Relaxed structures from a DFT study of anatase TiO2 with 1 Al for Ti and 1 V for Ti in 16 formula units; lowest arrangement found, stress-free

They can include metastable forms, forms that only their symmetry keeps from distorting, and reference structures, such as a clean host or a free molecule. Many lattices were held, and may come from another functional. Learned potentials proposed many of the starting structures, and made any amorphous part.

A crystal, started in the anatase structure (AlTi14VO32), loosely relaxed in PBEsol with the lattice free:
{"group": "C2", "cell": {"a": 10.647, "b": 10.651, "c": 9.483, "beta": 90.23}, "sites": [["Al", "2a", 0, 0.5013, 0], ["O", "4c", 0.0003, 0.0011, 0.7902], ["O", "4c", 0.0003, 0.2515, 0.2912], ["O", "4c", 0.0006, 0.5028, 0.7969], ["O", "4c", 0.0026, 0.7505, 0.3014], ["O", "4c", 0.1214, 0.627, 0.4687], ["O", "4c", 0.1225, 0.8721, 0.5379], ["O", "4c", 0.1236, 0.8759, 0.9551], ["O", "4c", 0.1239, 0.377, 0.543], ["O", "4c", 0.1243, 0.626, 0.0405], ["O", "4c", 0.1244, 0.3773, 0.9626], ["O", "4c", 0.125, 0.1255, 0.043], ["O", "4c", 0.126, 0.1264, 0.4588], ["O", "4c", 0.2481, 0.751, 0.7891], ["O", "4c", 0.2482, 0.999, 0.2899], ["O", "4c", 0.2494, 0.2514, 0.794], ["O", "4c", 0.2495, 0.502, 0.2972], ["Ti", "2a", 0, 0.0016, 0], ["Ti", "2b", 0, 0.2514, 0.5], ["Ti", "4c", 0.1218, 0.3787, 0.7555], ["Ti", "4c", 0.1248, 0.8782, 0.7488], ["Ti", "4c", 0.1259, 0.1274, 0.2508], ["Ti", "4c", 0.126, 0.6255, 0.239], ["Ti", "4c", 0.242, 0.9903, 0.4957], ["Ti", "4c", 0.2474, 0.2537, 0.0011], ["V", "2b", 0, 0.73, 0.5]]}

A crystal, started in the anatase structure (1 Al, 32 O, 14 Ti and 1 V atoms), loosely relaxed in PBEsol with the lattice free:
48
Lattice="7.5182 -0.0014 0.0076 -0.0014 7.54 0.0173 0.0095 0.0215 9.4782" pbc="T T T"
Al 3.75 3.765 0.013
O 0.014 1.877 0.383
O 3.755 5.657 0.413
O 7.515 5.661 0.407
O 3.77 1.874 0.457
O 3.761 3.717 1.947
O 3.761 0.034 2.026
O 7.51 3.762 1.995
O 7.51 7.537 1.989
V 3.879 1.75 2.289
Ti 0.128 1.876 2.328
Ti 3.76 5.484 2.358
Ti 0.003 5.64 2.367
O 1.935 1.87 2.709
O 5.592 1.863 2.678
O 1.883 5.658 2.761
O 5.635 5.657 2.767
O 3.774 1.935 4.235
O 7.517 1.903 4.289
O 3.758 5.634 4.345
O 7.519 5.677 4.355
Ti 1.89 1.936 4.729
Ti 1.885 5.669 4.742
Ti 5.634 5.674 4.74
Ti 5.636 1.941 4.759
O 1.907 0.026 5.113
O 5.616 0.024 5.118
O 1.886 3.783 5.13
O 5.636 3.787 5.134
O 1.901 1.904 6.687
O 5.632 1.904 6.688
O 1.882 5.67 6.717
O 5.644 5.669 6.724
Ti 5.656 7.543 7.101
Ti 1.872 7.554 7.092
Ti 1.908 3.787 7.173
Ti 5.62 3.793 7.181
O 7.523 0.02 7.482
O 7.522 3.775 7.532
O 3.762 7.545 7.518
O 3.764 3.775 7.574
O 1.882 0.038 9.066
O 5.644 0.04 9.068
O 1.899 3.783 9.119
O 5.627 3.78 9.124
Ti 3.75 7.504 9.443
Ti 7.521 3.791 9.484
Ti 7.512 7.557 9.5

A crystal, started in the anatase structure (AlTi14VO32), loosely relaxed in PBEsol with the lattice free:
{"group": "Pm", "cell": {"a": 7.521, "b": 7.512, "c": 9.51, "beta": 90.17}, "sites": [["Al", "1b", 0.2522, 0.5, 0.2389], ["O", "1a", 0.0047, 0, 0.7871], ["O", "1a", 0.007, 0, 0.2037], ["O", "1a", 0.2506, 0, 0.4421], ["O", "1a", 0.254, 0, 0.044], ["O", "1a", 0.498, 0, 0.2086], ["O", "1a", 0.4995, 0, 0.7873], ["O", "1a", 0.7507, 0, 0.04], ["O", "1a", 0.7552, 0, 0.4533], ["O", "1b", 0.0033, 0.5, 0.7865], ["O", "1b", 0.0039, 0.5, 0.2048], ["O", "1b", 0.2513, 0.5, 0.0398], ["O", "1b", 0.252, 0.5, 0.4373], ["O", "1b", 0.4999, 0.5, 0.204], ["O", "1b", 0.5001, 0.5, 0.7853], ["O", "1b", 0.7506, 0.5, 0.453], ["O", "1b", 0.7517, 0.5, 0.0376], ["O", "2c", 0.002, 0.2508, 0.5345], ["O", "2c", 0.0023, 0.2492, 0.9522], ["O", "2c", 0.2514, 0.2511, 0.6979], ["O", "2c", 0.2518, 0.2417, 0.2781], ["O", "2c", 0.4997, 0.2482, 0.5343], ["O", "2c", 0.5006, 0.2498, 0.9518], ["O", "2c", 0.7505, 0.2489, 0.2863], ["O", "2c", 0.7513, 0.2493, 0.7015], ["Ti", "1a", 0.503, 0, 0.9889], ["Ti", "1a", 0.7701, 0, 0.247], ["Ti", "1a", 0, 0, 0.9937], ["Ti", "1b", 0.0043, 0.5, 0.9998], ["Ti", "1b", 0.4992, 0.5, 0.0007], ["Ti", "1b", 0.7529, 0.5, 0.243], ["Ti", "2c", 0.0026, 0.2518, 0.7435], ["Ti", "2c", 0.2493, 0.2544, 0.4879], ["Ti", "2c", 0.5005, 0.2535, 0.7424], ["Ti", "2c", 0.7499, 0.2508, 0.4935], ["V", "1a", 0.2709, 0, 0.2439]]}

A crystal, started in the anatase structure (1 Al, 32 O, 14 Ti and 1 V atoms), loosely relaxed in PBEsol with the lattice free:
48
Lattice="7.5336 -0.0023 0.0136 -0.0023 7.5262 0.0118 0.0169 0.0147 9.4817" pbc="T T T"
Ti 0.016 3.756 0.015
Ti 0.008 7.512 0.011
O 3.772 1.86 0.391
O 7.527 1.874 0.443
O 3.775 5.641 0.371
O 7.529 5.622 0.434
O 3.776 7.512 1.943
O 3.79 3.749 1.968
O 7.523 3.738 2.013
O 0.003 7.521 2.013
Ti 3.759 1.835 2.268
Ti 3.771 5.645 2.342
Ti 0.031 1.853 2.384
Ti 0.008 5.623 2.393
O 1.905 1.873 2.824
O 1.892 5.625 2.775
O 5.656 5.652 2.774
O 5.632 1.867 2.874
O 7.496 1.876 4.395
O 7.537 5.645 4.377
O 3.774 5.651 4.35
O 3.808 1.889 4.461
V 5.492 1.999 4.746
Ti 5.64 5.797 4.732
Ti 1.744 1.872 4.793
Ti 1.896 5.665 4.756
O 5.642 0.057 5.111
O 5.646 3.714 5.074
O 1.901 3.763 5.149
O 1.914 7.531 5.158
O 5.685 1.892 6.645
O 1.865 1.88 6.743
O 1.905 5.649 6.735
O 5.667 5.64 6.683
Ti 1.92 3.771 7.111
Ti 5.69 3.771 7.152
Ti 1.937 7.525 7.193
Ti 5.661 7.52 7.192
O 0.021 3.772 7.504
O 3.795 3.751 7.499
O 0.015 7.522 7.536
O 3.798 0.018 7.559
O 1.898 3.762 9.094
O 5.678 3.754 9.071
O 1.91 7.53 9.133
O 5.662 7.538 9.12
Ti 3.777 3.807 9.49
Al 3.789 7.525 9.491

A crystal, started in the anatase structure (1 Al, 32 O, 14 Ti and 1 V atoms), loosely relaxed in PBEsol with the lattice free:
48
Lattice="7.5269 0.0013 0.0106 0.0013 7.5277 -0.0128 0.0132 -0.0159 9.4843" pbc="T T T"
O 3.739 1.872 0.349
O 3.777 5.651 0.332
O 7.512 1.885 0.453
O 7.499 5.658 0.49
O 3.748 -0.002 1.909
O 3.746 3.764 1.94
O 7.518 3.815 2.009
O 7.527 7.489 2.063
Ti 3.88 5.672 2.247
Ti 3.755 1.861 2.294
Ti 7.518 2.03 2.411
V 0.117 5.788 2.353
O 5.684 5.648 2.718
O 1.832 5.65 2.658
O 1.871 1.875 2.753
O 5.635 1.872 2.752
O 0.009 5.624 4.233
O 3.752 1.848 4.33
O 3.743 5.642 4.262
O 7.515 1.89 4.356
Ti 1.89 1.839 4.721
Ti 5.617 1.842 4.73
Ti 5.603 5.626 4.708
Ti 1.896 5.626 4.757
O 1.878 3.747 5.118
O 5.626 3.753 5.115
O 1.865 7.503 5.116
O 5.64 7.499 5.118
O 1.869 1.859 6.714
O 5.648 1.861 6.706
O 1.873 5.631 6.679
O 5.653 5.632 6.684
Ti 1.881 3.728 7.1
Ti 5.637 3.748 7.092
Ti 5.608 7.51 7.14
Ti 1.91 -0.009 7.169
O 3.757 3.748 7.48
O 7.521 3.76 7.511
O 3.76 7.507 7.541
O 7.52 7.504 7.532
O 5.635 -0.013 9.118
O 5.653 3.747 9.072
O 1.859 3.768 9.07
O 1.877 7.495 9.098
Ti 7.503 0 9.446
Al 3.752 -0.016 9.477
Ti 3.75 3.736 9.471
Ti 7.509 3.732 9.48

A crystal, started in the anatase structure (1 Al, 32 O, 14 Ti and 1 V atoms), relaxed in PBEsol with the lattice free:
48
Lattice="7.5111 0.0014 0.0073 0.0014 7.5374 -0.0112 0.0092 -0.0138 9.4891" pbc="T T T"
O 0.006 1.876 0.381
O 3.751 1.902 0.449
O 3.746 5.639 0.41
O 7.5 5.662 0.392
O 3.751 0.044 1.983
O 7.498 0.003 1.983
O 3.76 3.723 1.98
O 7.499 3.768 1.98
Ti 0.114 1.893 2.325
V 3.86 2.028 2.297
Ti 3.754 5.783 2.34
Ti 7.511 5.657 2.361
O 1.927 1.89 2.71
O 5.581 1.891 2.684
O 1.88 5.64 2.746
O 5.624 5.645 2.753
O 3.763 1.867 4.236
O 7.504 1.874 4.29
O 7.508 5.63 4.339
O 3.751 5.651 4.335
Ti 1.878 1.871 4.733
Ti 1.881 5.61 4.734
Ti 5.624 5.61 4.733
Ti 5.628 1.869 4.759
O 1.902 3.742 5.125
O 5.603 3.744 5.13
O 1.88 7.526 5.114
O 5.625 7.523 5.119
O 1.886 1.869 6.692
O 5.625 1.869 6.692
O 1.87 5.633 6.704
O 5.637 5.633 6.712
Ti 1.873 7.519 7.084
Ti 5.636 7.509 7.093
Ti 1.895 3.752 7.164
Ti 5.61 3.757 7.169
O 7.508 -0.009 7.506
O 7.507 3.743 7.528
O 3.754 7.52 7.499
O 3.753 3.749 7.562
O 1.876 -0.006 9.082
O 5.627 0.002 9.085
O 5.612 3.748 9.121
O 1.891 3.752 9.116
Al 3.747 3.766 9.463
Ti 7.504 3.76 9.484
Ti 3.746 7.487 9.468
Ti 7.503 7.522 9.482

A crystal, started in the anatase structure (1 Al, 32 O, 14 Ti and 1 V atoms), relaxed in r2SCAN+rVV10 with the lattice free:
48
Lattice="7.5171 0.0014 0.008 0.0014 7.5461 -0.0127 0.0101 -0.0159 9.4587" pbc="T T T"
O 0.006 1.879 0.374
O 3.755 1.911 0.44
O 3.749 5.64 0.399
O 7.505 5.668 0.385
O 3.753 0.041 1.977
O 7.505 0.004 1.984
O 3.762 3.729 1.973
O 7.507 3.772 1.98
Ti 0.111 1.897 2.317
V 3.86 2.034 2.275
Ti 3.758 5.784 2.333
Ti 7.518 5.664 2.353
O 1.932 1.893 2.693
O 5.581 1.896 2.664
O 1.883 5.644 2.731
O 5.629 5.648 2.738
O 3.767 1.869 4.227
O 7.511 1.877 4.279
O 7.515 5.634 4.331
O 3.755 5.659 4.325
Ti 1.888 1.871 4.715
Ti 5.632 1.868 4.741
Ti 1.882 5.611 4.721
Ti 5.629 5.611 4.719
O 1.905 3.744 5.104
O 5.608 3.747 5.109
O 1.881 7.533 5.091
O 5.634 7.53 5.096
O 1.892 1.871 6.675
O 5.626 1.87 6.675
O 1.873 5.637 6.689
O 5.641 5.637 6.696
Ti 1.9 3.754 7.145
Ti 1.876 7.528 7.059
Ti 5.639 7.518 7.068
Ti 5.612 3.76 7.15
O 7.514 -0.01 7.478
O 7.514 3.744 7.502
O 3.757 3.754 7.541
O 3.758 7.525 7.468
O 1.879 -0.006 9.06
O 5.631 0.001 9.063
O 1.898 3.754 9.096
O 5.612 3.75 9.101
Al 3.75 3.774 9.432
Ti 3.748 7.488 9.438
Ti 7.51 3.762 9.454
Ti 7.508 7.529 9.45

A crystal, started in the anatase structure (1 Al, 32 O, 14 Ti and 1 V atoms), relaxed in LDA with the lattice free:
48
Lattice="7.4523 0.001 0.0073 0.001 7.4769 -0.0124 0.0091 -0.0154 9.4048" pbc="T T T"
O 0.005 1.861 0.376
O 3.721 1.889 0.439
O 3.717 5.595 0.398
O 7.444 5.616 0.384
O 3.721 0.049 1.967
O 7.438 0.002 1.971
O 3.729 3.696 1.961
O 7.438 3.736 1.967
Ti 0.09 1.877 2.305
V 3.809 2.001 2.278
Ti 7.451 5.61 2.339
Ti 3.724 5.724 2.317
O 1.915 1.874 2.682
O 5.541 1.873 2.665
O 1.865 5.591 2.716
O 5.579 5.595 2.723
O 3.733 1.851 4.201
O 7.449 1.859 4.258
O 3.722 5.604 4.295
O 7.449 5.584 4.303
Ti 1.866 1.855 4.689
Ti 5.587 1.853 4.708
Ti 1.865 5.566 4.692
Ti 5.579 5.566 4.692
O 1.891 3.711 5.078
O 5.556 3.712 5.082
O 1.868 7.463 5.062
O 5.579 7.462 5.067
O 1.871 1.853 6.635
O 5.584 1.852 6.636
O 1.855 5.587 6.647
O 5.596 5.587 6.653
Ti 1.86 7.458 7.021
Ti 5.592 7.452 7.028
Ti 1.882 3.721 7.098
Ti 5.567 3.724 7.103
O 3.726 7.458 7.427
O 7.451 7.464 7.425
O 3.725 3.719 7.492
O 7.45 3.711 7.458
O 1.862 -0.001 9.005
O 5.584 0.005 9.008
O 1.878 3.719 9.041
O 5.568 3.716 9.045
Al 3.72 3.736 9.381
Ti 7.447 3.727 9.398
Ti 3.719 7.429 9.383
Ti 7.446 7.459 9.395
